Relaxed surfaces of KAs2ZnAl (P3m1)

Miller indices refer to the conventional cell with roughly a = 4.1 Å, c = 7.8 Å. A slab's termination, or an adsorbate's site, needn't be the most stable one. Unless it was free, the lattice is the bulk crystal's, which may come from another functional.

A (01-11) slab (5 Al, 10 As, 5 K and 5 Zn atoms), relaxed in r2SCAN+rVV10 with the first 10 atoms held:
25
Lattice="4.1115 0 0 -2.0558 8.7645 0 0 0 30.4366" pbc="T T F"
K 2.056 1.334 12.043
As 0 3.979 12.166
Al 2.056 5.259 12.896
Zn 2.056 7.973 14.287
As 2.056 0.214 15.139
K 0 2.78 15.297
As 2.056 5.426 15.419
Al 0 6.706 16.149
Zn 2.056 0.655 17.541
As 0 1.66 18.393
Zn 2.056 4.822 8.239
As 0 6.024 8.526
K 2.056 8.621 8.495
As 2.056 2.486 8.925
Al 0 3.669 9.698
Zn 0 6.495 10.959
As 2.056 7.515 11.859
K 2.056 4.265 18.533
As 0 6.866 18.704
Al 2.056 8.137 19.371
Zn 0 2.399 20.698
As 2.056 3.129 21.88
As 2.056 8.236 21.915
Al 2.056 0.803 22.076
K 0 5.669 22.126

A (11-20) slab (6 Al, 12 As, 6 K and 6 Zn atoms), relaxed in r2SCAN+rVV10:
30
Lattice="7.1214 0 0 0 8.0087 0 0 0 25.8389" pbc="T T F"
K 0.051 7.886 7.443
As 4.838 5.422 7.509
As 2.316 2.372 7.787
Zn 2.536 4.845 8.047
Al 4.561 3.163 8.205
Zn 5.865 5.158 9.743
K 3.561 7.874 9.65
As 1.121 5.677 9.807
As 5.998 2.158 9.889
Al 1.194 3.127 9.867
As 2.382 2.289 11.91
Al 4.76 3.122 11.886
Zn 2.349 5.057 11.882
As 4.734 5.61 11.862
K 0.02 7.898 11.944
As 5.943 2.289 13.929
K 3.58 7.898 13.895
Al 1.199 3.122 13.953
Zn 5.91 5.057 13.956
As 1.173 5.61 13.977
As 2.437 2.158 15.95
Al 4.755 3.127 15.972
As 4.682 5.677 16.032
Zn 2.304 5.158 16.096
K 0 7.874 16.188
Al 1 3.163 17.633
Zn 6.096 4.845 17.792
As 5.877 2.372 18.052
As 1.278 5.422 18.33
K 3.612 7.886 18.396

A (0001) slab (4 Al, 8 As, 4 K and 4 Zn atoms), relaxed in r2SCAN+rVV10 with the first 10 atoms held:
20
Lattice="4.1115 0 0 0 7.1214 0 0 0 31.5773" pbc="T T F"
Zn 0 2.374 12.935
Zn 2.056 5.934 12.935
As 2.056 1.187 13.507
As 0 4.748 13.507
K 0 0 15.789
K 2.056 3.561 15.789
As 0 2.374 18.156
As 2.056 5.934 18.156
Al 2.056 1.187 19.029
Al 0 4.748 19.029
K 0 7.097 8.111
As 0 2.385 10.127
As 2.056 5.917 10.166
Al 2.056 1.216 11.023
Al 0 4.715 11.011
Zn 0 2.356 20.909
Zn 2.056 5.97 20.984
As 2.056 1.184 21.53
As 0 4.77 21.515
K 2.056 3.56 23.508

A (01-12) slab (12 Al, 24 As, 12 K and 12 Zn atoms), relaxed in r2SCAN+rVV10 with the first 30 atoms held:
60
Lattice="8.2231 0 0 0 10.7169 0 0 0 31.5252" pbc="T T F"
As 2.056 7.198 12.415
As 6.167 7.198 12.415
Al 0 8.639 12.722
Al 4.112 8.639 12.722
K 0 4.64 13.102
K 4.112 4.64 13.102
Zn 0 0.93 13.224
Zn 4.112 0.93 13.224
As 2.056 2.147 13.731
As 6.167 2.147 13.731
As 0 9.564 15.076
As 4.112 9.564 15.076
Al 2.056 0.288 15.383
Al 6.167 0.288 15.383
K 2.056 7.006 15.763
K 6.167 7.006 15.763
Zn 2.056 3.296 15.885
Zn 6.167 3.296 15.885
As 0 4.513 16.392
As 4.112 4.513 16.392
As 2.056 1.213 17.737
As 6.167 1.213 17.737
Al 0 2.654 18.044
Al 4.112 2.654 18.044
K 0 9.372 18.423
K 4.112 9.372 18.423
Zn 0 5.662 18.546
Zn 4.112 5.662 18.546
As 2.056 6.879 19.052
As 6.167 6.879 19.052
K 0 10.214 7.643
As 2.068 7.984 8.337
As 6.155 7.984 8.337
Zn 4.112 6.768 8.416
Zn 0 6.757 8.453
As 0 4.726 9.811
As 4.112 4.76 9.8
Al 2.05 6.125 10.168
Al 6.173 6.125 10.168
K 2.094 2.227 10.349
K 6.129 2.227 10.349
Zn 2.074 9.211 10.486
Zn 6.149 9.211 10.486
As 0 10.468 11.026
As 4.112 10.46 11.049
As 0 3.559 20.424
As 4.112 3.583 20.401
Al 2.064 4.995 20.678
Al 6.159 4.995 20.678
K 2.11 1.081 21.076
K 6.113 1.081 21.076
Zn 2.055 8.255 21.063
Zn 6.169 8.255 21.063
As 0 9.365 21.941
As 4.112 9.305 21.973
Al 4.112 7.126 22.833
Al 0 7.177 22.795
As 2.051 5.832 23.064
As 6.172 5.832 23.064
K 0 3.504 23.802
